Relaxed point defects in MgCu5 (R32)

Each is one defect in a periodic cell, named by the atoms that it adds and removes. Nearby atoms may have rearranged, and its site needn't be the most stable one. Unless it was free, the lattice is the bulk crystal's, which may come from another functional.

One interstitial C atom (CCu60Mg12), relaxed in r2SCAN with the lattice free:
73
Lattice="9.0392 0.0231 0.0023 4.4996 -7.8046 -0.0183 -13.5421 7.75 -12.7422" pbc="T T T"
Cu -6.798 1.199 -12.725
Cu -2.266 1.228 -12.734
Mg -11.258 3.796 -12.745
Cu -9.048 5.117 -12.737
Mg -4.518 7.7 -12.704
C -5.878 5.36 -11.622
Cu -5.34 -1.336 -10.636
Cu -7.494 -0.054 -10.618
Cu -3.033 -0.028 -10.625
Cu -5.248 1.3 -10.644
Cu -0.727 1.386 -10.626
Cu -7.581 2.554 -10.624
Cu -3.054 2.567 -10.623
Cu -5.234 3.812 -10.615
Cu -9.76 3.853 -10.618
Cu -7.557 5.229 -10.634
Cu -2.97 5.236 -10.627
Cu -0.78 -1.116 -10.428
Cu -2.259 3.887 -8.556
Mg -0.001 -2.621 -8.484
Mg 4.493 -2.601 -8.503
Cu 2.241 -1.302 -8.469
Cu -4.517 -0.029 -8.549
Cu 0.034 0.029 -8.457
Mg -6.754 1.282 -8.502
Mg -2.242 1.274 -8.503
Cu -4.512 2.584 -8.479
Cu 0.011 2.607 -8.454
Cu -6.783 3.879 -8.529
Cu -2.287 -1.32 -8.407
Cu 1.529 -2.646 -6.388
Cu 6.032 -2.647 -6.387
Cu -0.729 -1.276 -6.37
Cu 3.775 -1.259 -6.383
Cu -3.07 -0.008 -6.368
Cu 1.469 0.01 -6.356
Cu -5.239 1.238 -6.386
Cu -0.736 1.258 -6.355
Cu -2.989 2.63 -6.39
Cu 1.53 2.633 -6.374
Cu -5.321 3.876 -6.38
Cu -0.803 3.886 -6.375
Cu 0.002 -2.633 -4.314
Cu 4.509 -2.62 -4.323
Mg -2.265 -1.328 -4.267
Mg 2.259 -1.316 -4.25
Cu -2.256 1.281 -4.294
Cu 2.27 1.287 -4.291
Mg -4.505 2.563 -4.27
Cu 2.256 -3.924 -4.244
Cu 6.77 -3.917 -4.241
Cu 0.001 -0.018 -4.215
Cu 4.516 -0.008 -4.216
Mg 0.007 2.582 -4.243
Cu 1.518 -5.256 -2.154
Cu 6.034 -5.27 -2.165
Cu 8.3 -3.887 -2.19
Cu 1.484 -2.651 -2.154
Cu 5.958 -2.64 -2.193
Cu -0.709 -1.367 -2.182
Cu 3.791 -3.894 -2.139
Cu 3.808 -1.355 -2.146
Cu 1.525 0.009 -2.116
Cu 6.046 0.047 -2.146
Cu -0.797 1.263 -2.111
Cu 3.712 1.3 -2.127
Cu 6.734 -1.305 -0.177
Cu 4.513 -5.258 -0.058
Cu 9.041 -5.247 -0.069
Mg 6.747 -3.978 -0.066
Cu 9.11 -2.66 -0.101
Cu 2.269 -1.34 -0.067
Mg 4.505 -0.02 -0.012
